Relaxed point defects in Rb2MgSiTe4 (I-42m)

Each is one defect in a periodic cell, named by the atoms that it adds and removes. Nearby atoms may have rearranged, and its site needn't be the most stable one. Unless it was free, the lattice is the bulk crystal's, which may come from another functional.

Te in place of one Rb atom (Mg6Rb11Si6Te25, charge -1), loosely relaxed in r2SCAN+rVV10:
48
Lattice="4.3874 4.3874 10.6934 -4.3874 -4.3874 10.6934 8.7749 -8.7749 0" pbc="T T T"
Te 5.921 -5.786 1.418
Te 3.035 -3.014 1.584
Mg 4.51 -4.457 3.495
Si 0.059 -0.097 3.669
Te 7.331 -7.368 5.102
Te 1.291 -1.509 5.407
Te 2.991 -5.779 5.473
Te 5.806 -2.984 5.51
Rb 8.66 -4.542 6.876
Rb 4.185 -8.765 7.14
Si 4.39 -4.39 7.086
Mg 8.59 -8.693 7.177
Rb -0.094 -4.497 7.163
Rb 4.444 0.063 7.188
Te 5.773 -5.817 8.659
Te 2.976 -2.975 8.682
Te 1.373 -7.317 9.039
Te 7.354 -1.388 9.089
Te 1.399 1.375 9.094
Te 7.301 -10.097 9.398
Te 4.795 -9.554 10.437
Si 0.036 -8.748 10.616
Rb 8.758 -4.373 10.617
Mg 4.333 -12.461 10.708
Mg 4.402 -4.422 10.653
Rb 4.411 0.113 10.705
Rb 0.013 -4.393 10.754
Si 8.865 -8.639 10.868
Te 1.492 -1.393 12.316
Te 7.472 -7.227 12.381
Te 2.991 -5.788 12.632
Te 11.843 -5.64 12.587
Te 5.798 -2.949 12.634
Te -2.707 -3.2 12.995
Rb 4.53 -8.8 13.936
Si 4.379 -4.371 14.2
Rb 4.395 0.079 14.246
Rb 8.812 -4.38 14.273
Mg 0.06 0.011 14.297
Rb 0.094 -4.596 14.392
Te 5.749 -5.825 15.774
Te 2.983 -2.944 15.798
Te -1.377 -1.51 16.142
Te 10.134 -7.342 16.321
Si 8.63 -8.8 17.801
Mg 4.388 -4.405 17.775
Te 6.966 -7.503 19.127
Te 1.263 -1.198 19.562

Te in place of one Rb atom (Mg6Rb11Si6Te25, charge -3), loosely relaxed in r2SCAN+rVV10:
48
Lattice="4.3874 4.3874 10.6934 -4.3874 -4.3874 10.6934 8.7749 -8.7749 0" pbc="T T T"
Si 4.344 -4.403 0.081
Te 2.907 -2.938 1.616
Te 5.554 -5.895 1.751
Mg 4.163 -4.443 3.625
Si 0.19 -0.112 3.583
Te 7.461 -7.531 5.151
Te 1.48 -1.642 5.199
Te 5.739 -3.03 5.514
Te 2.918 -5.857 5.693
Rb 8.641 -4.608 6.878
Mg 0.158 -0.114 7.123
Rb -0.109 -4.461 7.207
Si 4.382 -4.387 7.185
Rb 4.454 0.057 7.18
Rb 4.416 -8.832 7.347
Te 5.79 -5.789 8.746
Te 2.975 -2.943 8.746
Te -1.222 -1.507 9.036
Te 1.453 1.44 9.07
Te 1.321 -7.354 9.169
Te 7.293 -1.395 9.162
Rb 8.816 -4.375 10.625
Si 0.037 -0.004 10.626
Mg 4.342 -12.116 10.657
Te 4.348 -9.369 10.686
Rb -0.02 -4.413 10.741
Mg 4.398 -4.391 10.718
Rb 4.389 0.15 10.701
Te 7.449 -7.31 12.205
Te 1.464 -1.424 12.218
Te 11.906 -5.573 12.52
Te 2.972 -5.788 12.659
Te 5.775 -2.952 12.729
Te -2.645 -3.111 12.936
Rb 4.389 -8.842 14.005
Mg -0.019 -0.022 14.152
Rb 4.234 0.039 14.237
Rb 8.793 -4.471 14.336
Si 4.322 -4.379 14.259
Rb 0.133 -4.556 14.361
Te 5.701 -5.825 15.841
Te 2.963 -2.953 15.9
Te -1.398 -1.552 16.051
Te 10.078 -7.403 16.2
Si 8.578 -8.824 17.727
Mg 4.396 -4.41 17.89
Te 6.974 -7.436 19.021
Te 1.189 -1.158 19.536

Te in place of one Rb atom (Mg6Rb11Si6Te25, charge +2, atomic moments summing to 0.6 μB), loosely relaxed in r2SCAN+rVV10:
48
Lattice="4.3874 4.3874 10.6934 -4.3874 -4.3874 10.6934 8.7749 -8.7749 0" pbc="T T T"
Te 5.965 -5.831 1.63
Te 3.082 -3.011 1.676
Si 0.013 -0.068 3.538
Mg 4.433 -4.545 3.603
Te 7.379 -7.384 5.104
Te 1.391 -1.507 5.133
Te 2.836 -5.895 5.541
Te 5.767 -3.123 5.672
Rb 8.899 -4.391 7.038
Rb -0.101 -4.358 7.102
Si 4.145 -4.425 7.08
Mg -0.047 -0.081 7.072
Rb 4.415 -8.904 7.19
Rb 4.396 -0.087 7.155
Te 5.872 -5.798 8.456
Te 2.859 -3.038 8.767
Te 10.133 -7.388 9.025
Te 7.222 -10.196 9.066
Te 7.528 -1.297 9.148
Te 1.587 -7.313 9.254
Si 8.694 -8.804 10.522
Te 4.545 -7.24 10.571
Rb -0.146 -4.381 10.679
Rb 8.915 -4.326 10.656
Rb 4.43 0.094 10.695
Si 0.151 -8.789 10.836
Mg 4.233 -4.261 10.802
Te 7.267 -7.284 12.072
Te 1.306 -1.349 12.202
Te -2.964 -3.072 12.65
Te 5.845 -3.06 12.656
Te 2.975 2.927 12.651
Te 2.868 -5.807 12.955
Rb 4.481 -8.918 14.083
Rb 4.309 -0.064 14.221
Mg 8.674 -8.867 14.261
Rb -0.092 -4.361 14.325
Si 4.53 -4.434 14.347
Rb 8.852 -4.411 14.27
Te 5.93 -5.912 15.833
Te 3.032 -3.094 15.882
Te 10.114 -7.423 16.153
Te -1.425 -1.51 16.233
Mg 4.601 -4.448 17.819
Si -0.027 -0.051 17.789
Te 7.374 -7.394 19.369
Te 1.401 -1.471 19.351
Mg 8.767 -8.78 21.351

Te in place of one Rb atom (Mg6Rb11Si6Te25, charge -2, atomic moments summing to 0.5 μB), loosely relaxed in r2SCAN+rVV10:
48
Lattice="4.3874 4.3874 10.6934 -4.3874 -4.3874 10.6934 8.7749 -8.7749 0" pbc="T T T"
Te 5.733 -5.849 1.569
Te 2.979 -2.965 1.594
Mg 4.344 -4.455 3.547
Si 0.146 -0.093 3.625
Te 7.413 -7.467 5.147
Te 1.427 -1.57 5.279
Te 5.775 -3.002 5.5
Te 2.943 -5.802 5.574
Rb 8.644 -4.584 6.862
Si 4.385 -4.38 7.126
Rb 4.292 -8.794 7.21
Rb -0.098 -4.445 7.204
Mg 0.023 -0.057 7.17
Rb 4.464 0.082 7.182
Te 5.777 -5.802 8.686
Te 2.981 -2.945 8.702
Te 1.341 -7.333 9.113
Te 7.32 -1.387 9.109
Te 1.449 1.428 9.083
Te -1.321 -1.427 9.213
Te 4.558 -9.421 10.557
Rb 8.775 -4.387 10.599
Mg 4.338 -12.249 10.683
Rb 0.013 -4.388 10.747
Mg 4.403 -4.398 10.667
Si 0.091 0.044 10.727
Si 8.762 0.003 10.688
Rb 4.412 0.139 10.703
Te 7.505 -7.282 12.287
Te 1.504 -1.415 12.269
Te 11.898 -5.586 12.543
Te 2.993 -5.776 12.638
Te 5.8 -2.95 12.663
Te -2.663 -3.12 12.974
Rb 4.48 -8.812 13.963
Si 4.365 -4.363 14.221
Mg 0.052 -0.007 14.227
Rb 4.333 0.071 14.242
Rb 8.823 -4.423 14.287
Rb 0.128 -4.561 14.376
Te 5.737 -5.822 15.792
Te 2.988 -2.939 15.847
Te -1.374 -1.511 16.102
Te 10.119 -7.36 16.265
Si 8.612 -8.794 17.772
Mg 4.408 -4.408 17.822
Te 6.947 -7.476 19.07
Te 1.226 -1.153 19.564

Te in place of one Mg atom (Mg5Rb12Si6Te25, charge +2), loosely relaxed in r2SCAN+rVV10:
48
Lattice="4.3874 4.3874 10.6934 -4.3874 -4.3874 10.6934 8.7749 -8.7749 0" pbc="T T T"
Te 5.81 -5.823 1.516
Te 2.96 -2.956 1.518
Mg 4.385 -4.391 3.521
Si 0.013 0.013 3.755
Te 7.336 -7.358 5.223
Te 1.42 -1.441 5.217
Te 2.984 -5.791 5.528
Te 5.789 -2.991 5.525
Rb 4.412 -8.728 7.121
Rb 0.046 -4.369 7.127
Si 4.386 -4.391 7.115
Rb 8.723 -4.421 7.121
Rb 4.358 -0.058 7.115
Mg -0.007 -0.013 7.222
Te 5.792 -5.801 8.704
Te 2.983 -2.977 8.703
Te 1.407 -7.367 9.07
Te 7.366 -1.413 9.083
Te 7.339 -10.202 9.187
Te 1.427 1.41 9.169
Rb 4.376 -8.659 10.695
Rb 0.115 -4.398 10.691
Mg 4.387 -4.388 10.696
Rb 8.673 -4.383 10.685
Te -4.347 -4.348 10.715
Rb 4.396 -0.107 10.692
Si 0.001 -0.004 10.736
Te 7.357 -7.345 12.29
Te 1.428 -1.426 12.294
Te 2.985 -5.788 12.7
Te 5.79 -2.988 12.696
Te 2.994 2.99 12.811
Te -2.935 -2.945 12.871
Mg -0.002 -0.002 14.208
Rb 4.301 -8.712 14.268
Rb 0.068 -4.473 14.272
Si 4.389 -4.388 14.285
Rb 8.716 -4.307 14.267
Rb 4.471 -0.052 14.262
Te 5.816 -5.832 15.857
Te 2.96 -2.949 15.858
Te 7.32 -10.226 16.146
Te 10.218 -7.329 16.158
Si -0.008 -0.01 17.589
Mg 4.384 -4.394 17.799
Te 7.353 -7.381 19.214
Te 1.39 -1.427 19.218
Si 4.388 -4.386 21.338

Te in place of one Mg atom (Mg5Rb12Si6Te25, charge +1, atomic moments summing to 0.6 μB), loosely relaxed in r2SCAN+rVV10:
48
Lattice="4.3874 4.3874 10.6934 -4.3874 -4.3874 10.6934 8.7749 -8.7749 0" pbc="T T T"
Te 5.81 -5.816 1.568
Te 2.966 -2.977 1.573
Mg 4.379 -4.409 3.557
Si 8.831 -8.713 3.818
Te 7.315 -7.363 5.274
Te 1.417 -1.458 5.271
Te 2.962 -5.807 5.548
Te 5.781 -3.009 5.557
Rb 4.391 -8.77 7.11
Rb -0.01 -4.388 7.121
Si 4.365 -4.405 7.137
Rb 8.743 -4.445 7.103
Rb 4.32 -0.049 7.103
Mg -0.034 -0.043 7.23
Te 5.802 -5.804 8.708
Te 2.951 -2.983 8.709
Te 1.402 -7.372 9.109
Te 7.362 -1.411 9.11
Te 1.42 1.383 9.133
Te -1.449 -1.47 9.185
Rb 4.357 -8.779 10.692
Rb 0.042 -4.417 10.705
Mg 4.39 -4.384 10.676
Rb 8.782 -4.371 10.654
Si -0.005 -0.018 10.702
Rb 4.399 -0.046 10.679
Si 8.774 -0.008 10.686
Te -3.924 -4.455 10.856
Te 7.355 -7.334 12.231
Te 1.434 -1.441 12.238
Te 2.971 -5.766 12.658
Te 5.791 -2.983 12.661
Te 3.089 3.087 12.762
Te 5.897 -11.567 13.077
Rb 8.712 -4.329 14.246
Mg -0.006 -0.009 14.158
Rb 4.243 -8.653 14.286
Rb 0.056 -4.478 14.279
Si 4.387 -4.381 14.258
Rb 4.431 -0.046 14.251
Te 5.812 -5.804 15.85
Te 2.964 -2.958 15.851
Te 7.3 -10.225 16.044
Te 10.194 -7.327 16.081
Si 8.677 -8.727 17.564
Mg 4.387 -4.396 17.812
Te 1.301 -1.415 19.11
Te 7.315 -7.345 19.163

Te in place of one Si atom (Mg6Rb12Si5Te25, charge +2), relaxed in r2SCAN+rVV10:
48
Lattice="4.3874 4.3874 10.6934 -4.3874 -4.3874 10.6934 8.7749 -8.7749 0" pbc="T T T"
Te 5.808 -5.835 1.465
Te 2.946 -2.954 1.467
Mg 4.372 -4.405 3.389
Te 0.202 0.038 3.699
Te 5.818 -2.99 5.338
Te 2.957 -5.84 5.363
Te 7.293 -7.373 5.521
Te 1.573 -1.669 5.864
Si 4.384 -4.404 6.842
Rb 4.197 -8.828 7.1
Rb -0.105 -4.655 7.113
Rb 8.778 -4.257 7.092
Rb 4.599 0.056 7.09
Mg 0.026 0.025 7.394
Te 2.919 -2.946 8.358
Te 5.739 -5.779 8.512
Te 1.361 -7.414 9
Te 7.333 -1.43 9.055
Te 10.125 -7.419 9.376
Te 7.27 -10.256 9.665
Rb 0.234 -4.443 10.649
Mg 4.445 -4.429 10.645
Rb 4.299 -8.536 10.656
Rb 8.667 -4.395 10.663
Rb 4.377 -0.102 10.678
Si 8.794 -8.744 11.071
Te 6.1 -11.431 12.056
Te 7.346 -7.29 12.511
Te 1.465 -1.418 12.519
Te 2.973 -5.776 12.601
Te 11.775 -5.746 12.603
Te 5.785 -2.957 12.582
Rb 4.367 -8.894 14.211
Rb -0.132 -4.417 14.233
Si 4.393 -4.378 14.174
Rb 8.839 -4.343 14.252
Rb 4.448 0.1 14.28
Mg 8.763 -8.771 14.439
Te 5.776 -5.826 15.735
Te 2.956 -2.991 15.73
Te 7.307 -10.234 16.326
Te 10.197 -7.35 16.362
Mg 4.34 -4.444 17.713
Si 8.739 -8.791 17.872
Te 7.289 -7.351 19.393
Te 1.37 -1.439 19.448
Mg 8.763 -8.7 21.292
Si 4.365 -4.407 21.306

Te in place of one Si atom (Mg6Rb12Si5Te25, charge +1, atomic moments summing to 0.6 μB), loosely relaxed in r2SCAN+rVV10:
48
Lattice="4.3874 4.3874 10.6934 -4.3874 -4.3874 10.6934 8.7749 -8.7749 0" pbc="T T T"
Te 5.802 -5.825 1.517
Te 2.958 -2.96 1.527
Mg 4.38 -4.398 3.477
Te 0.049 0.027 3.608
Te 7.237 -7.26 5.545
Te 2.969 -5.809 5.471
Te 5.805 -2.984 5.452
Te 1.533 -1.557 5.578
Si 4.388 -4.389 7.002
Rb 4.27 -8.817 7.138
Rb -0.047 -4.507 7.144
Rb 8.792 -4.281 7.132
Rb 4.501 0.02 7.129
Mg -0.009 -0.012 7.336
Te 5.798 -5.801 8.591
Te 2.98 -2.98 8.592
Te 1.404 -7.388 9.052
Te 7.385 -1.421 9.063
Te 7.333 -10.2 9.311
Te 1.411 1.407 9.263
Rb 4.361 -8.637 10.671
Rb 0.141 -4.408 10.663
Mg 4.39 -4.398 10.66
Rb 8.662 -4.372 10.66
Rb 4.391 -0.113 10.669
Si 8.776 -8.771 10.851
Te 5.945 -11.601 12.334
Te 7.354 -7.333 12.372
Te 1.44 -1.421 12.37
Te 2.896 2.896 12.47
Te 5.79 -2.986 12.647
Te 2.975 -5.796 12.653
Si 4.385 -4.392 14.225
Rb 4.359 -8.852 14.25
Rb -0.079 -4.415 14.259
Rb 8.82 -4.354 14.268
Mg -0.004 -0.006 14.334
Rb 4.421 0.055 14.264
Te 5.803 -5.811 15.786
Te 2.966 -2.97 15.779
Te 7.338 -10.209 16.284
Te 10.191 -7.355 16.288
Si 8.765 -8.783 17.839
Mg 4.379 -4.396 17.75
Te 7.337 -7.358 19.398
Te 1.411 -1.438 19.395
Mg 8.777 -8.771 21.296
Si 4.382 -4.387 21.338

Rb in place of one Te atom (Mg6Rb13Si6Te23, charge +1), relaxed in r2SCAN+rVV10:
48
Lattice="4.3874 4.3874 10.6934 -4.3874 -4.3874 10.6934 8.7749 -8.7749 0" pbc="T T T"
Te 5.876 -5.759 1.549
Te 3.022 -2.909 1.547
Mg 4.425 -4.354 3.552
Si 0.286 0.252 3.691
Te 7.342 -7.346 5.281
Te 1.437 -1.463 5.298
Te 5.827 -2.944 5.544
Te 3.016 -5.754 5.554
Rb 4.381 -8.763 7.148
Si 4.425 -4.352 7.128
Mg -0.01 -0.018 7.108
Rb 4.421 -0.017 7.147
Rb 0.015 -4.413 7.154
Rb 8.763 -4.369 7.156
Te 5.819 -5.757 8.737
Te 3.02 -2.948 8.728
Te 1.409 -7.375 9.011
Te 7.386 -1.391 9.136
Te 7.436 -10.112 9.204
Te 1.399 1.393 9.188
Mg 12.082 -5.466 10.066
Si 0.048 -8.735 10.665
Rb 4.346 -8.429 10.67
Rb 0.329 -4.43 10.652
Mg 4.448 -4.319 10.733
Rb 8.626 -4.349 10.785
Rb 4.433 -0.149 10.789
Si 0.015 0.015 10.866
Rb 5.522 -11.987 11.388
Te 7.334 -7.379 12.406
Te 1.395 -1.45 12.398
Te 3.015 -5.747 12.732
Te 5.843 -2.939 12.754
Te 3.091 3.09 12.79
Rb 4.36 -8.843 14.315
Rb -0.084 -4.413 14.315
Si 4.425 -4.352 14.309
Rb 8.87 -4.35 14.307
Rb 4.433 0.083 14.302
Mg 0.049 0.039 14.38
Te 5.838 -5.805 15.841
Te 2.97 -2.942 15.84
Te 7.352 -10.191 16.281
Te 1.445 1.444 16.342
Mg 4.353 -4.427 17.777
Si 0.005 0.003 17.833
Te 7.314 -7.399 19.422
Te 1.376 -1.451 19.438

Rb in place of one Te atom (Mg6Rb13Si6Te23, charge +3), loosely relaxed in r2SCAN+rVV10:
48
Lattice="4.3874 4.3874 10.6934 -4.3874 -4.3874 10.6934 8.7749 -8.7749 0" pbc="T T T"
Te 5.903 -5.74 1.51
Te 3.04 -2.863 1.504
Mg 4.434 -4.337 3.476
Si 8.364 -9.182 4.096
Te 7.35 -7.312 5.287
Te 1.452 -1.44 5.281
Te 3.028 -5.739 5.479
Te 5.844 -2.929 5.471
Si 4.437 -4.332 7.035
Rb 4.3 -8.767 7.124
Rb 0.009 -4.482 7.13
Rb 8.841 -4.163 7.164
Rb 4.617 0.066 7.16
Mg 0.063 0.055 7.271
Te 5.87 -5.742 8.591
Te 3.035 -2.893 8.593
Te 1.454 -7.326 9.002
Te 7.427 -1.342 9.099
Te -1.342 -1.342 9.232
Te 1.432 1.43 9.28
Mg 12.124 -5.422 9.955
Si 0.082 -8.694 10.628
Rb 4.412 -8.396 10.615
Rb 0.385 -4.361 10.604
Mg 4.463 -4.309 10.607
Rb 8.572 -4.328 10.735
Rb 4.449 -0.203 10.74
Si 0.009 0.008 10.921
Rb -3.2 -3.21 11.699
Te 7.35 -7.369 12.448
Te 1.4 -1.428 12.451
Te 3.052 -5.715 12.63
Te 5.846 -2.936 12.642
Te 11.728 -5.811 12.805
Si 4.446 -4.33 14.229
Rb 4.328 -8.686 14.287
Rb 0.089 -4.446 14.295
Rb 8.751 -4.259 14.27
Rb 4.505 -0.023 14.258
Mg 8.815 -8.732 14.432
Te 5.851 -5.767 15.787
Te 3.011 -2.924 15.787
Te 7.38 -10.157 16.389
Te 10.242 -7.298 16.358
Mg 4.412 -4.365 17.749
Si 0.063 0.062 17.913
Te 7.397 -7.321 19.532
Te 1.453 -1.376 19.539

Rb in place of one Te atom (Mg6Rb13Si6Te23, charge -1), relaxed in r2SCAN+rVV10:
48
Lattice="4.3874 4.3874 10.6934 -4.3874 -4.3874 10.6934 8.7749 -8.7749 0" pbc="T T T"
Te 3.054 -2.926 1.645
Te 5.853 -5.72 1.653
Mg 4.424 -4.35 3.671
Si 0.209 0.2 3.711
Te 7.26 -7.354 5.312
Te 1.415 -1.52 5.322
Te 5.872 -2.898 5.649
Te 3.019 -5.742 5.664
Rb 9.139 -4.476 7.04
Rb 4.301 0.359 7.04
Mg 8.821 -8.721 7.085
Rb 4.456 -8.864 7.164
Rb -0.089 -4.328 7.17
Si 4.461 -4.32 7.193
Te 5.92 -5.694 8.76
Te 3.091 -2.856 8.756
Te 1.43 -7.351 9.052
Te 10.258 -7.281 9.125
Te 7.475 -10.064 9.185
Te 7.41 -1.357 9.154
Mg 12.198 -5.344 10.093
Rb 0.338 -4.372 10.65
Si 0.064 -8.716 10.715
Rb 4.398 -8.445 10.662
Mg 4.559 -4.219 10.722
Si 8.868 -8.678 10.799
Rb 8.752 -4.266 10.757
Rb 4.514 -0.024 10.768
Rb 5.662 -11.884 11.603
Te 7.398 -7.279 12.289
Te 1.483 -1.381 12.291
Te 11.746 -5.799 12.729
Te 3.101 -5.662 12.677
Te 5.899 -2.862 12.799
Mg 8.625 -8.919 14.308
Rb 4.194 -8.702 14.275
Rb 0.069 -4.588 14.285
Rb 8.895 -4.472 14.322
Si 4.471 -4.306 14.321
Rb 4.306 0.117 14.318
Te 6.846 -10.7 15.23
Te 5.847 -5.789 15.857
Te 2.988 -2.926 15.851
Te 9.987 -7.559 16.311
Mg 4.373 -4.4 17.81
Si -0.233 -0.233 17.95
Te 7.402 -7.221 19.67
Te 1.544 -1.383 19.676

Rb in place of one Te atom (Mg6Rb13Si6Te23, charge -3), relaxed in r2SCAN+rVV10:
48
Lattice="4.3874 4.3874 10.6934 -4.3874 -4.3874 10.6934 8.7749 -8.7749 0" pbc="T T T"
Si 4.419 -4.36 0.092
Te 5.817 -5.778 1.703
Te 2.999 -2.956 1.695
Si 8.996 -8.552 3.589
Mg 4.372 -4.398 3.694
Te 7.264 -7.368 5.208
Te 1.403 -1.509 5.206
Te 5.844 -2.938 5.631
Te 2.988 -5.769 5.716
Rb 9.06 -4.371 7.041
Rb 4.402 0.276 7.042
Mg 8.951 -8.596 7.056
Rb 4.612 -8.906 7.161
Si 4.442 -4.331 7.219
Rb -0.142 -4.159 7.156
Te 1.75 1.748 8.715
Te 5.898 -5.713 8.784
Te 3.064 -2.874 8.785
Te 1.411 -7.381 9.131
Te -1.159 -1.159 9.122
Te 7.364 -1.401 9.25
Mg 3.483 3.479 9.994
Rb 4.402 -8.456 10.641
Rb 0.323 -4.374 10.622
Rb 8.772 -4.464 10.77
Mg 4.529 -4.245 10.771
Rb 4.311 -0.006 10.773
Si 9.06 -8.485 10.914
Rb 5.806 -11.742 11.501
Te 7.12 -7.299 12.478
Te 1.461 -1.656 12.471
Te 11.756 -5.79 12.651
Te 3.07 -5.698 12.712
Te 5.878 -2.898 12.833
Mg 8.583 -8.961 14.202
Rb 4.225 -8.714 14.284
Rb 8.839 -4.577 14.308
Rb 0.059 -4.547 14.285
Rb 4.196 0.065 14.299
Si 4.438 -4.331 14.38
Te -1.914 -1.914 15.351
Te 5.826 -5.763 15.967
Te 2.995 -2.95 15.966
Te 9.993 -7.55 16.186
Si -0.225 -0.24 17.838
Mg 4.353 -4.414 17.914
Te 7.425 -7.167 19.638
Te 1.615 -1.368 19.652

Rb in place of one Te atom (Mg6Rb13Si6Te23, charge +2, atomic moments summing to 0.5 μB), relaxed in r2SCAN+rVV10:
48
Lattice="4.3874 4.3874 10.6934 -4.3874 -4.3874 10.6934 8.7749 -8.7749 0" pbc="T T T"
Te 5.876 -5.759 1.54
Te 3.023 -2.902 1.539
Mg 4.428 -4.352 3.531
Si -0.033 -0.05 3.811
Te 7.342 -7.318 5.268
Te 1.455 -1.456 5.277
Te 3.017 -5.753 5.527
Te 5.832 -2.945 5.532
Rb 4.339 -8.773 7.147
Rb 0.006 -4.449 7.15
Si 4.423 -4.352 7.1
Rb 8.79 -4.292 7.167
Mg 0.021 0.017 7.162
Rb 4.49 0.012 7.158
Te 5.844 -5.755 8.68
Te 3.021 -2.93 8.68
Te 1.416 -7.364 9.011
Te 7.39 -1.384 9.131
Te 7.429 -10.116 9.195
Te 1.413 1.401 9.219
Mg 12.096 -5.447 10.021
Rb 4.363 -8.415 10.643
Rb 0.353 -4.415 10.632
Si 0.052 -8.727 10.655
Mg 4.462 -4.311 10.684
Rb 8.6 -4.345 10.77
Rb 4.437 -0.177 10.777
Si 0.007 0.003 10.876
Rb 5.552 -11.979 11.529
Te 7.344 -7.377 12.414
Te 1.398 -1.442 12.411
Te 3.041 -5.732 12.684
Te 5.842 -2.939 12.717
Te 3.002 3.001 12.786
Rb 4.335 -8.745 14.313
Rb 0.02 -4.438 14.322
Si 4.431 -4.343 14.287
Rb 8.805 -4.326 14.307
Rb 4.454 0.026 14.297
Mg 0.043 0.035 14.398
Te 5.841 -5.785 15.833
Te 2.987 -2.936 15.835
Te 7.356 -10.19 16.316
Te 1.454 1.451 16.349
Mg 4.363 -4.414 17.778
Si 0.022 0.018 17.855
Te 7.35 -7.374 19.466
Te 1.393 -1.432 19.476

Rb in place of one Te atom (Mg6Rb13Si6Te23, charge -2, atomic moments summing to 0.6 μB), loosely relaxed in r2SCAN+rVV10:
48
Lattice="4.3874 4.3874 10.6934 -4.3874 -4.3874 10.6934 8.7749 -8.7749 0" pbc="T T T"
Te 5.853 -5.733 1.681
Te 3.05 -2.921 1.675
Mg 4.424 -4.351 3.688
Si 0.265 0.253 3.672
Te 7.28 -7.351 5.267
Te 1.423 -1.503 5.277
Te 3.019 -5.74 5.682
Te 5.87 -2.899 5.654
Mg 8.86 -8.686 7.082
Rb 9.07 -4.44 7.071
Rb 4.329 0.289 7.074
Rb 4.498 -8.871 7.153
Rb -0.103 -4.281 7.156
Si 4.459 -4.315 7.212
Te 5.913 -5.7 8.778
Te 3.078 -2.863 8.78
Te 10.337 -7.207 8.996
Te 7.464 -10.078 9.094
Te 1.427 -7.355 9.077
Te 7.392 -1.369 9.206
Mg 3.437 3.436 9.989
Rb 0.32 -4.383 10.64
Si 0.061 -8.719 10.748
Rb 4.388 -8.458 10.654
Rb 8.769 -4.325 10.782
Mg 4.548 -4.23 10.756
Rb 4.447 -0.01 10.789
Si 0.105 0.104 10.799
Rb 5.664 -11.881 11.493
Te 7.279 -7.292 12.361
Te 1.48 -1.5 12.36
Te 3.085 -5.682 12.696
Te 3.037 3.036 12.669
Te 5.899 -2.875 12.823
Mg -0.15 -0.15 14.247
Rb 4.256 -8.705 14.277
Rb 0.057 -4.522 14.28
Rb 8.896 -4.543 14.313
Rb 4.237 0.12 14.308
Si 4.455 -4.313 14.352
Te 6.898 -10.646 15.393
Te 5.836 -5.773 15.917
Te 2.993 -2.926 15.91
Te 9.991 -7.556 16.253
Mg 4.358 -4.404 17.857
Si -0.24 -0.255 17.875
Te 7.381 -7.2 19.628
Te 1.581 -1.4 19.649

Mg in place of one Te atom (Mg7Rb12Si6Te23, charge +2), relaxed in r2SCAN+rVV10:
48
Lattice="4.3874 4.3874 10.6934 -4.3874 -4.3874 10.6934 8.7749 -8.7749 0" pbc="T T T"
Te 5.776 -5.832 1.479
Te 2.95 -2.996 1.477
Mg 4.349 -4.427 3.496
Si 9.287 -8.258 3.66
Te 7.53 -7.249 5.261
Te 1.516 -1.243 5.262
Te 2.951 -5.817 5.496
Te 5.744 -3.03 5.563
Rb 4.336 -8.735 7.044
Rb 0.049 -4.442 7.048
Si 4.335 -4.436 7.114
Rb 8.749 -4.36 7.149
Rb 4.409 -0.024 7.142
Mg 8.736 -8.809 7.252
Te 5.77 -5.856 8.665
Te 2.917 -3.002 8.669
Te 1.338 -7.446 8.943
Te 7.318 -1.457 9.05
Te 7.182 -10.359 9.148
Te 1.266 1.264 9.429
Mg 12.995 -4.547 10.33
Rb 4.212 -8.671 10.55
Rb 0.093 -4.567 10.539
Mg 4.439 -4.334 10.611
Rb 8.638 -4.464 10.733
Rb 4.317 -0.134 10.734
Si -0.239 -0.24 10.767
Te 7.056 -7.783 12.471
Te 3.013 -5.758 12.541
Te 0.991 -1.731 12.464
Te 5.82 -2.945 12.642
Te 12.219 -5.316 12.768
Mg -1.921 -1.92 13.451
Si 4.395 -4.379 14.167
Rb 4.507 0.17 14.245
Rb 3.986 -8.651 14.294
Rb 0.117 -4.793 14.294
Rb 8.942 -4.274 14.253
Mg 0.124 0.108 14.437
Te 5.813 -5.817 15.72
Te 2.96 -2.957 15.718
Te 1.537 1.534 16.234
Te 7.336 -10.207 16.285
Mg 4.299 -4.473 17.684
Si 0.075 0.073 17.729
Te 7.335 -7.327 19.242
Te 1.435 -1.45 19.25
Si 4.357 -4.421 21.283

Mg in place of one Te atom (Mg7Rb12Si6Te23, charge +4), relaxed in r2SCAN+rVV10:
48
Lattice="4.3874 4.3874 10.6934 -4.3874 -4.3874 10.6934 8.7749 -8.7749 0" pbc="T T T"
Te 5.656 -5.834 1.439
Te 2.911 -2.964 1.448
Te -0.474 -0.763 2.091
Mg 4.238 -4.464 3.472
Si 0.778 0.674 3.787
Te 7.545 -7.425 5.315
Te 2.874 -5.882 5.439
Te 1.493 -1.282 5.368
Te 5.672 -3.056 5.478
Rb 4.192 -8.794 7.039
Rb 0.018 -4.486 7.046
Si 4.276 -4.482 7.007
Rb 8.744 -4.354 7.105
Rb 4.433 0.009 7.122
Mg -0.054 -0.107 7.418
Te 5.72 -5.894 8.557
Te 2.927 -3.015 8.589
Te 1.271 -7.435 8.928
Te 7.25 -1.484 8.983
Te 7.14 -10.394 9.298
Te 10.014 -7.509 9.486
Mg -4.174 -4.243 10.317
Si 8.654 -0.051 10.503
Rb 4.172 -8.657 10.555
Rb 0.171 -4.515 10.556
Mg 4.423 -4.363 10.584
Rb 8.556 -4.476 10.658
Rb 4.29 -0.176 10.692
Si 8.53 -8.994 10.856
Te 7.034 -7.742 12.534
Te 2.993 -5.796 12.506
Te 5.801 -2.98 12.594
Te 1.038 -1.671 12.553
Mg -1.768 -1.779 13.52
Si 4.376 -4.409 14.12
Rb 3.914 -8.761 14.242
Rb 8.9 -4.336 14.198
Rb 4.431 0.093 14.224
Rb 0.103 -4.777 14.261
Mg 8.927 -8.553 14.5
Te 5.743 -5.883 15.686
Te 2.946 -3 15.687
Te 7.376 -10.159 16.329
Te 10.348 -7.174 16.314
Mg 4.278 -4.493 17.656
Si 0.104 0.096 17.776
Te 7.318 -7.361 19.309
Te 1.479 -1.458 19.252
